Relaxed structures from a DFT study of randomly placed N vacancies in TiN (Fm-3m); 5.8 per 100 lattice sites, or 12% of the N sites

They can include metastable forms, forms that only their symmetry keeps from distorting, and reference structures, such as a clean host or a free molecule. Many lattices were held, and may come from another functional. Learned potentials proposed many of the starting structures, and made any amorphous part.

A periodic cell (92 N and 104 Ti atoms), relaxed in PBEsol with the lattice free:
196
Lattice="6.3054 -8.4089 6.3122 -10.5071 -6.3054 0.0001 4.206 -6.3106 -10.5279" pbc="T T T"
Ti 2.111 -10.547 -8.462
N -4.183 -14.716 -8.405
Ti -4.221 -12.587 -8.411
N -2.1 -12.627 -8.422
N -4.217 -10.516 -8.42
Ti -2.1 -10.534 -8.439
N 0.007 -10.53 -8.43
Ti 0.005 -8.506 -8.433
N -2.091 -8.405 -8.427
N 2.093 -8.406 -8.419
Ti 4.208 -8.429 -8.427
Ti 2.204 -6.277 -8.425
N 4.218 -6.299 -8.429
Ti 0 -12.615 -8.334
Ti -2.092 -16.848 -6.309
N -0.003 -16.838 -6.308
Ti -4.256 -14.713 -6.317
Ti 0.085 -14.724 -6.324
N 2.115 -14.726 -6.335
N -4.199 -12.616 -6.318
N 0.006 -12.623 -6.305
Ti 2.118 -12.618 -6.34
N 4.205 -12.612 -6.322
Ti 6.233 -12.622 -6.332
Ti -2.103 -12.547 -6.327
Ti -4.137 -10.509 -6.313
N -2.102 -10.514 -6.323
Ti 0.001 -10.513 -6.311
N 2.102 -10.507 -6.323
Ti 4.219 -10.507 -6.3
N 6.329 -10.511 -6.325
N -4.213 -8.419 -6.313
Ti -2.102 -8.411 -6.327
N 0.003 -8.404 -6.326
Ti 2.097 -8.396 -6.335
N 4.21 -8.41 -6.314
Ti 4.208 -6.371 -6.301
N 2.098 -6.308 -6.338
Ti 2.019 -4.217 -6.32
Ti 0.009 -6.308 -6.234
Ti 6.351 -14.725 -4.319
Ti -2.117 -6.314 -4.305
Ti 2.132 -6.299 -4.304
Ti 2.184 -18.91 -4.209
N -2.092 -16.838 -4.228
N 2.095 -16.827 -4.218
Ti 4.221 -16.82 -4.214
N 6.312 -16.817 -4.212
Ti -0.027 -16.749 -4.245
N -4.196 -14.713 -4.227
N -0.001 -14.719 -4.224
Ti 2.096 -14.736 -4.206
N 4.222 -14.723 -4.188
N 8.415 -14.719 -4.216
Ti -4.207 -12.612 -4.237
N -2.108 -12.624 -4.223
Ti -0.005 -12.641 -4.22
N 2.114 -12.615 -4.216
Ti 4.23 -12.625 -4.214
N 6.309 -12.626 -4.211
N -4.214 -10.512 -4.23
Ti -2.104 -10.507 -4.202
N 0.003 -10.516 -4.218
Ti 2.1 -10.498 -4.196
N 4.208 -10.509 -4.203
Ti 6.343 -10.519 -4.236
N -6.302 -8.421 -4.215
Ti -4.196 -8.417 -4.203
N -2.103 -8.4 -4.204
Ti 0.002 -8.388 -4.187
N 2.107 -8.4 -4.212
Ti 4.203 -8.38 -4.196
N -4.198 -6.311 -4.204
N 0.002 -6.307 -4.202
N 4.208 -6.297 -4.209
Ti 0.005 -4.213 -4.177
N 2.11 -4.208 -4.22
Ti -2.104 -14.723 -4.132
Ti 8.33 -12.629 -4.143
Ti -6.319 -10.528 -4.114
Ti 0.008 -10.51 -2.187
Ti -4.268 -6.318 -2.171
Ti 0.009 -6.295 -2.179
Ti 0.002 -18.917 -2.11
Ti -2.068 -16.856 -2.12
Ti 2.088 -16.861 -2.111
N 0.012 -16.839 -2.114
Ti -4.208 -14.738 -2.135
N -2.098 -14.717 -2.1
Ti 0.015 -14.723 -2.128
N 2.1 -14.717 -2.103
Ti 4.122 -14.714 -2.114
N -4.195 -12.614 -2.101
Ti -2.101 -12.592 -2.107
N -0.004 -12.605 -2.109
Ti 2.098 -12.584 -2.102
N 4.21 -12.619 -2.114
N 8.407 -12.623 -2.101
Ti 6.303 -12.531 -2.118
N -6.312 -10.516 -2.095
Ti -4.199 -10.481 -2.133
N -2.091 -10.505 -2.094
N 2.091 -10.511 -2.099
Ti 4.182 -10.509 -2.104
N 6.305 -10.511 -2.106
Ti -2.086 -8.469 -2.072
Ti 2.085 -8.476 -2.085
N -8.408 -8.411 -2.108
Ti -6.298 -8.404 -2.105
N -4.194 -8.384 -2.102
N 0.001 -8.386 -2.116
N 4.191 -8.405 -2.106
N -6.299 -6.309 -2.092
Ti 4.29 -6.313 -2.116
Ti -2.094 -4.264 -2.081
N -0.003 -4.218 -2.104
Ti 2.089 -4.152 -2.106
Ti 0.062 -2.108 -2.126
Ti 0.008 -8.355 -0.091
N -2.093 -16.826 -0.009
Ti -0.004 -16.731 0.011
N -4.211 -14.713 0.001
Ti -2.115 -14.719 -0.015
N 0 -14.722 -0.008
Ti 2.117 -14.721 0.015
N 4.22 -14.724 -0.029
Ti 0.002 -12.716 -0.015
Ti -4.191 -12.619 0.029
N -2.091 -12.599 -0.005
N 2.098 -12.604 0.004
Ti 4.204 -12.627 -0.003
N 6.294 -12.62 -0.011
Ti -6.321 -10.509 -0.009
N -4.192 -10.503 0
Ti -2.139 -10.484 0.008
Ti 2.137 -10.493 0.005
N 4.196 -10.509 -0.002
Ti 6.323 -10.51 0.02
Ti -4.176 -8.457 -0.004
Ti -8.397 -8.427 0.027
N -6.286 -8.403 -0.009
N -2.075 -8.387 -0.001
N 2.066 -8.393 0.012
Ti 4.16 -8.393 -0.007
N -8.424 -6.302 -0.001
Ti -6.392 -6.313 0.025
N 4.196 -6.302 -0.005
N -6.289 -4.218 -0.004
N -2.095 -4.225 -0.013
N 2.09 -4.228 0
Ti -4.184 -4.144 -0.031
Ti -0.007 -4.127 -0.042
N -0.004 -2.102 -0.007
Ti -0.027 -0.073 -0.039
Ti -2.074 -6.317 0.07
Ti 2.147 -6.307 0.071
Ti -2.12 -2.097 0.082
Ti 4.186 -10.523 2.036
Ti -6.288 -8.395 2.026
Ti 4.187 -6.301 2.034
Ti -2.099 -16.843 2.084
Ti -4.234 -14.713 2.143
N -2.113 -14.721 2.089
Ti 0.005 -14.708 2.117
N -4.202 -12.609 2.107
Ti -2.089 -12.6 2.084
N 0.003 -12.608 2.095
Ti 2.115 -12.596 2.123
N 4.206 -12.616 2.121
N -6.297 -10.499 2.118
Ti -4.191 -10.5 2.14
N -2.077 -10.498 2.098
N 2.084 -10.503 2.102
N 6.296 -10.512 2.109
N -4.208 -8.401 2.107
Ti -2.168 -8.391 2.055
Ti 2.178 -8.406 2.116
N 4.205 -8.413 2.114
N -2.089 -6.313 2.104
N 2.089 -6.31 2.106
N 0.006 -4.212 2.1
Ti 2.112 -4.226 2.111
Ti 0.003 -10.578 2.155
Ti 0.003 -6.232 2.17
Ti -4.141 -12.614 4.118
N -4.211 -14.708 4.213
Ti -2.109 -14.704 4.201
N -2.112 -12.614 4.206
Ti 0.001 -12.624 4.211
N 2.114 -12.631 4.206
Ti -2.098 -10.521 4.203
N 0.007 -10.509 4.196
Ti 2.043 -10.521 4.201
N 2.105 -8.421 4.19
Ti 4.214 -8.37 4.225
Ti -0.01 -8.405 4.307

A periodic cell (92 N and 104 Ti atoms), relaxed in PBEsol with the lattice free:
196
Lattice="-10.5067 -0.0051 -6.3005 -4.2066 8.4131 8.4141 4.2147 8.4167 -8.4137" pbc="T T T"
N -6.296 8.405 -12.615
Ti -4.168 8.42 -12.601
N -6.312 6.295 -10.505
Ti -4.187 6.295 -10.52
Ti -8.387 6.361 -10.496
Ti -6.307 8.414 -10.508
N -4.199 8.404 -10.51
Ti -2.094 8.405 -10.512
N 0.008 8.402 -10.514
N -6.305 10.519 -10.514
Ti -4.192 10.513 -10.491
Ti -2.099 10.508 -8.502
Ti -8.351 4.191 -8.37
N -6.3 4.183 -8.419
N -8.431 6.292 -8.419
Ti -6.346 6.276 -8.416
N -4.205 6.309 -8.404
Ti -2.082 6.3 -8.407
Ti -8.348 8.388 -8.426
N -6.299 8.401 -8.403
Ti -4.182 8.436 -8.41
N -2.096 8.411 -8.4
Ti -0.004 8.443 -8.408
N 2.109 8.419 -8.408
N -8.41 10.508 -8.394
Ti -6.298 10.518 -8.408
N -4.194 10.512 -8.394
Ti -8.421 12.611 -8.404
N -6.301 12.63 -8.409
Ti 0.015 6.355 -6.365
Ti -2.1 12.694 -6.368
Ti -10.502 0.009 -6.303
Ti -8.423 2.102 -6.334
N -6.301 2.101 -6.314
N -8.396 4.202 -6.316
Ti -6.288 4.204 -6.328
N -4.204 4.199 -6.318
Ti -2.169 4.209 -6.314
Ti -8.432 6.311 -6.345
N -6.296 6.304 -6.304
Ti -4.166 6.3 -6.299
N -2.067 6.284 -6.3
N 2.093 6.287 -6.291
Ti -2.088 8.312 -6.302
N -8.404 8.412 -6.308
Ti -6.303 8.403 -6.299
N -4.191 8.414 -6.308
N -0.005 8.415 -6.306
Ti 2.084 8.378 -6.279
Ti -8.404 10.512 -6.301
N -6.291 10.516 -6.308
Ti -4.243 10.527 -6.305
Ti 0.064 10.531 -6.306
N 2.111 10.511 -6.309
N -8.39 12.621 -6.302
Ti -6.257 12.63 -6.298
N -4.169 12.622 -6.281
N -10.497 14.725 -6.295
Ti -8.383 14.719 -6.303
N -6.284 14.722 -6.292
Ti -10.508 4.191 -6.21
Ti -10.5 8.416 -6.228
Ti -0.02 8.518 -4.253
Ti -10.519 10.533 -4.271
Ti -10.507 2.098 -4.208
N -8.414 2.1 -4.203
Ti -6.324 2.092 -4.203
N -4.192 2.098 -4.207
N -10.518 4.207 -4.187
Ti -8.4 4.202 -4.213
N -6.291 4.205 -4.202
Ti -4.16 4.194 -4.219
N -2.038 4.199 -4.209
Ti -0.027 4.194 -4.192
Ti -10.486 6.307 -4.214
N -8.389 6.306 -4.206
Ti -6.311 6.313 -4.2
N -4.198 6.313 -4.201
Ti -2.144 6.315 -4.186
N -10.509 8.418 -4.188
Ti -8.421 8.414 -4.182
N -6.29 8.404 -4.199
N -2.075 8.409 -4.193
N 2.087 8.408 -4.202
Ti -4.146 8.451 -4.204
Ti -2.081 10.436 -4.167
N -8.394 10.51 -4.198
Ti -6.272 10.505 -4.218
N -4.158 10.515 -4.201
N -0.025 10.531 -4.199
Ti 2.077 10.496 -4.183
Ti -4.225 12.527 -4.196
N -10.507 12.615 -4.181
Ti -8.406 12.609 -4.18
N -6.282 12.625 -4.199
Ti 0.061 12.597 -4.211
Ti -10.532 14.698 -4.177
N -8.411 14.725 -4.207
Ti -6.366 14.734 -4.21
Ti -8.311 10.508 -2.168
N -6.299 2.102 -2.113
Ti -4.173 2.096 -2.091
N -2.079 2.105 -2.109
Ti -0.002 2.053 -2.053
Ti -10.498 4.205 -2.109
N -8.407 4.214 -2.097
Ti -6.315 4.209 -2.078
N -4.203 4.212 -2.097
Ti -2.153 4.212 -2.101
N -10.518 6.309 -2.096
Ti -8.408 6.337 -2.091
N -6.293 6.306 -2.096
Ti -4.17 6.306 -2.107
N -2.068 6.298 -2.107
Ti 0.019 6.267 -2.066
Ti -10.485 8.349 -2.097
Ti -2.133 8.329 -2.094
N -8.401 8.438 -2.088
Ti -6.311 8.399 -2.102
N -4.186 8.407 -2.098
N -6.296 10.513 -2.095
Ti -4.27 10.526 -2.098
Ti 0.05 10.608 -2.094
Ti -10.421 12.649 -2.078
N -8.395 12.597 -2.088
Ti -6.303 12.634 -2.094
N -4.181 12.631 -2.131
N -0.01 12.631 -2.103
N -6.289 14.726 -2.11
N -2.103 14.729 -2.106
Ti -0.006 14.719 -2.115
Ti -2.094 12.702 -2.042
Ti -4.189 14.722 -2.029
Ti -4.205 12.599 -0.105
N -4.207 2.1 0.012
Ti -2.096 2.112 -0.024
N -0.007 2.109 -0.008
Ti -8.395 4.172 0.032
N -6.298 4.208 0.015
Ti -4.209 4.181 0.031
N -2.106 4.207 -0.003
N -12.613 6.313 0.017
Ti -10.51 6.338 0.029
N -8.408 6.312 0.01
Ti -6.305 6.331 0.015
N -4.193 6.303 0.002
Ti -2.075 6.308 -0.027
N 0 6.306 -0.019
Ti -12.603 8.449 -0.009
N -10.504 8.435 -0.005
Ti -8.413 8.376 -0.003
N -6.304 8.423 0.006
Ti -4.185 8.429 -0.001
N -2.087 8.422 -0.021
N -12.627 10.528 -0.015
Ti -6.214 10.519 0.031
N -4.187 10.517 0.008
N -0.006 10.509 -0.02
N -6.304 12.616 0.013
N -2.106 12.62 0.005
Ti 0 12.617 -0.002
Ti -8.415 12.665 -0.008
N -4.195 14.721 0.012
Ti -2.098 14.727 0.025
Ti -10.594 10.513 0.055
Ti -2.111 10.516 0.102
N -4.229 4.207 2.115
Ti -2.133 4.214 2.094
Ti -8.403 6.294 2.054
N -6.316 6.311 2.121
Ti -4.224 6.303 2.117
N -2.101 6.32 2.102
N -12.607 8.408 2.113
Ti -10.501 8.404 2.099
N -8.41 8.413 2.1
Ti -6.32 8.415 2.117
N -4.204 8.419 2.106
Ti -2.094 8.438 2.103
N -6.284 10.52 2.109
Ti -4.21 10.474 2.066
N -2.113 10.539 2.135
Ti -2.049 12.625 2.062
Ti -8.376 10.518 2.165
N -2.105 4.208 4.205
N -4.21 6.301 4.207
Ti -2.122 6.33 4.219
Ti -6.244 6.391 4.204
Ti -4.211 8.346 4.214
N -10.499 8.403 4.21
N -6.308 8.422 4.207
N -2.101 8.438 4.199
Ti -8.419 8.481 4.206
Ti -6.344 10.513 4.214
Ti -2.16 10.488 4.198
Ti -6.309 8.406 6.291
N -4.206 8.418 6.314

A periodic cell (92 N and 104 Ti atoms), relaxed in PBEsol with the lattice free:
196
Lattice="-0.0009 -8.4164 8.4021 -4.2166 8.4202 8.4065 -12.6239 -2.0993 -2.0945" pbc="T T T"
Ti -12.609 -4.131 0.014
N -12.625 -2.083 0.005
Ti -10.541 -2.077 -0.012
N -8.421 -2.099 0.006
Ti -6.28 -2.071 0
Ti -8.488 -0.057 0.034
Ti -12.613 0.015 0.095
Ti -4.126 -0.009 0.076
N -12.629 -4.211 2.108
Ti -10.505 -4.235 2.07
N -8.406 -4.2 2.099
Ti -6.315 -4.23 2.148
Ti -12.629 -2.107 2.109
N -10.523 -2.104 2.115
Ti -8.407 -2.094 2.098
N -6.313 -2.103 2.082
Ti -4.22 -2.102 2.087
N -2.089 -2.109 2.101
N -12.617 0.008 2.122
Ti -10.505 -0.048 2.095
N -8.425 0.019 2.098
N -4.214 0.002 2.1
Ti -2.093 -0.004 2.101
Ti -8.371 2.113 2.136
Ti -4.22 2.099 2.095
Ti -12.625 -6.298 2.184
Ti -6.344 0.017 2.169
Ti -6.314 -2.106 4.124
Ti -6.31 2.118 4.126
N -12.624 -6.319 4.226
Ti -10.534 -6.324 4.232
N -8.421 -6.308 4.203
Ti -12.641 -4.203 4.217
N -10.528 -4.205 4.213
Ti -8.417 -4.19 4.211
N -6.311 -4.195 4.206
Ti -4.205 -4.206 4.208
N -2.094 -4.208 4.194
N -12.622 -2.098 4.212
Ti -10.501 -2.083 4.235
N -8.405 -2.098 4.217
N -4.22 -2.105 4.209
Ti -2.117 -2.106 4.19
N -14.73 0.003 4.212
Ti -12.644 0.015 4.213
N -10.529 0.01 4.203
Ti -8.409 0.007 4.19
N -6.316 0.005 4.218
Ti -4.222 0.005 4.197
N -2.107 -0.003 4.209
Ti -14.736 2.111 4.226
N -12.623 2.111 4.213
N -8.418 2.11 4.199
N -4.218 2.108 4.212
Ti -2.115 2.099 4.183
N -6.311 4.207 4.208
Ti -4.22 4.199 4.226
N -2.114 4.211 4.208
Ti -10.525 2.088 4.302
Ti -10.41 -8.402 6.32
N -8.408 -8.405 6.321
Ti -6.409 -8.392 6.268
N -10.523 -6.318 6.318
Ti -8.418 -6.294 6.27
N -6.305 -6.336 6.311
N -2.101 -6.324 6.304
Ti -12.617 -6.211 6.312
Ti -4.199 -6.244 6.309
Ti -6.346 -4.317 6.31
N -12.62 -4.187 6.332
Ti -10.51 -4.215 6.281
N -8.42 -4.202 6.308
N -4.223 -4.197 6.3
Ti -2.097 -4.227 6.294
N -14.725 -2.095 6.318
Ti -12.61 -2.116 6.26
N -10.535 -2.106 6.328
Ti -8.515 -2.124 6.319
Ti -4.129 -2.113 6.309
N -2.104 -2.104 6.304
Ti -14.729 0.022 6.347
N -12.63 0 6.32
Ti -10.531 0.007 6.314
N -8.4 0.005 6.298
Ti -6.316 0.002 6.298
N -4.232 -0.003 6.292
Ti -2.127 0.005 6.32
N -14.737 2.115 6.325
Ti -12.615 2.126 6.264
N -10.532 2.122 6.337
Ti -8.501 2.131 6.314
Ti -4.128 2.102 6.325
N -12.622 4.212 6.318
Ti -10.539 4.222 6.256
N -8.416 4.21 6.294
N -4.219 4.205 6.298
Ti -6.318 4.305 6.31
Ti -8.457 6.237 6.331
Ti -12.599 6.306 6.325
Ti -4.206 6.316 6.309
Ti -14.712 4.2 6.352
Ti -10.6 -6.379 8.342
Ti -4.24 4.208 8.317
N -10.529 -8.409 8.399
N -2.104 -8.408 8.397
N -12.621 -6.318 8.405
Ti -6.224 -6.262 8.404
N -4.218 -6.329 8.399
Ti -2.205 -6.304 8.403
Ti -12.691 -4.281 8.421
N -14.722 -4.202 8.412
N -6.31 -4.21 8.393
Ti -4.221 -4.206 8.396
N -2.105 -4.218 8.4
Ti -8.357 -4.149 8.402
Ti -14.806 -2.092 8.408
N -8.416 -2.1 8.397
N -4.224 -2.103 8.397
Ti -2.11 -2.106 8.422
Ti -10.467 -2.009 8.403
N -14.735 0.01 8.416
Ti -12.661 0.013 8.405
N -10.525 0.011 8.411
Ti -8.385 0 8.407
N -6.31 0.001 8.384
Ti -4.229 0.02 8.376
Ti -10.448 2.03 8.411
Ti -14.73 2.1 8.401
N -8.42 2.108 8.397
N -4.224 2.116 8.408
N -14.739 4.217 8.418
Ti -8.328 4.215 8.392
N -6.307 4.211 8.417
Ti -12.701 4.291 8.414
N -8.43 6.33 8.404
Ti -6.334 6.315 8.404
N -4.216 6.3 8.42
Ti -4.233 8.331 8.41
Ti -6.321 -2.11 8.475
Ti -6.323 2.116 8.48
Ti -12.693 -6.29 10.509
N -6.323 -6.32 10.488
N -2.099 -6.313 10.488
Ti -14.7 -4.195 10.489
N -12.612 -4.204 10.503
N -8.455 -4.231 10.484
Ti -6.354 -4.221 10.493
N -4.212 -4.199 10.517
Ti -2.079 -4.217 10.5
Ti -10.536 -4.141 10.537
N -14.728 -2.094 10.511
Ti -12.619 -2.126 10.55
N -10.535 -2.101 10.5
Ti -8.449 -2.146 10.487
N -6.314 -2.095 10.507
Ti -4.188 -2.096 10.492
Ti -14.707 0.03 10.482
N -12.633 0.003 10.499
Ti -10.559 0.008 10.505
N -8.421 -0.003 10.508
Ti -6.303 0.023 10.502
N -4.215 -0.001 10.504
Ti -4.204 2.038 10.5
N -14.739 2.114 10.506
N -10.539 2.111 10.494
Ti -8.44 2.129 10.494
N -6.316 2.116 10.512
N -8.441 4.219 10.497
Ti -6.413 4.213 10.514
Ti -12.626 2.132 10.554
Ti -8.412 0.003 12.523
N -14.735 -4.193 12.612
Ti -12.638 -4.206 12.601
N -10.528 -4.207 12.599
Ti -8.412 -4.208 12.588
Ti -14.766 -2.083 12.61
N -12.64 -2.098 12.604
Ti -10.498 -2.083 12.616
N -8.422 -2.088 12.615
Ti -6.341 -2.096 12.606
N -4.213 -2.102 12.606
N -14.746 0.002 12.619
Ti -12.643 0 12.596
N -10.526 0.004 12.629
N -6.328 0.005 12.619
Ti -4.221 0.007 12.621
Ti -10.507 2.102 12.606
N -8.423 2.098 12.613
Ti -6.336 2.11 12.608
N -4.218 2.12 12.592
Ti -4.215 2.108 14.619
N -14.741 -2.09 14.701
N -10.516 -2.076 14.718
N -6.336 -2.08 14.7
Ti -6.221 0.007 14.711
N -4.208 0.012 14.723
